Relaxed surfaces of MoW3Te8 (P63/mmc)

Miller indices refer to the conventional cell with roughly a = 7.1 Å, c = 14.2 Å. A slab's termination, or an adsorbate's site, needn't be the most stable one. Unless it was free, the lattice is the bulk crystal's, which may come from another functional.

A (0001) slab (2 Mo, 16 Te and 6 W atoms), relaxed in r2SCAN+rVV10:
24
Lattice="7.0813 0 0 -3.5406 6.1326 0 0 0 25.4391" pbc="T T F"
Te 0 2.046 7.369
Te 3.541 2.044 7.375
Te -1.769 5.11 7.369
Te 1.769 5.11 7.369
W 1.765 1.019 9.166
W 5.317 1.019 9.166
Mo 0 4.088 9.166
W 3.541 4.095 9.166
Te 0 2.046 10.966
Te 3.541 2.044 10.96
Te -1.769 5.11 10.966
Te 1.769 5.11 10.966
Te 1.772 1.023 14.473
Te 5.309 1.023 14.473
Te 0 4.088 14.479
Te 3.541 4.086 14.473
W 0 2.037 16.273
Mo 3.541 2.044 16.273
W -1.776 5.114 16.273
W 1.776 5.114 16.273
Te 1.772 1.023 18.07
Te 5.309 1.023 18.07
Te 0 4.088 18.064
Te 3.541 4.087 18.07
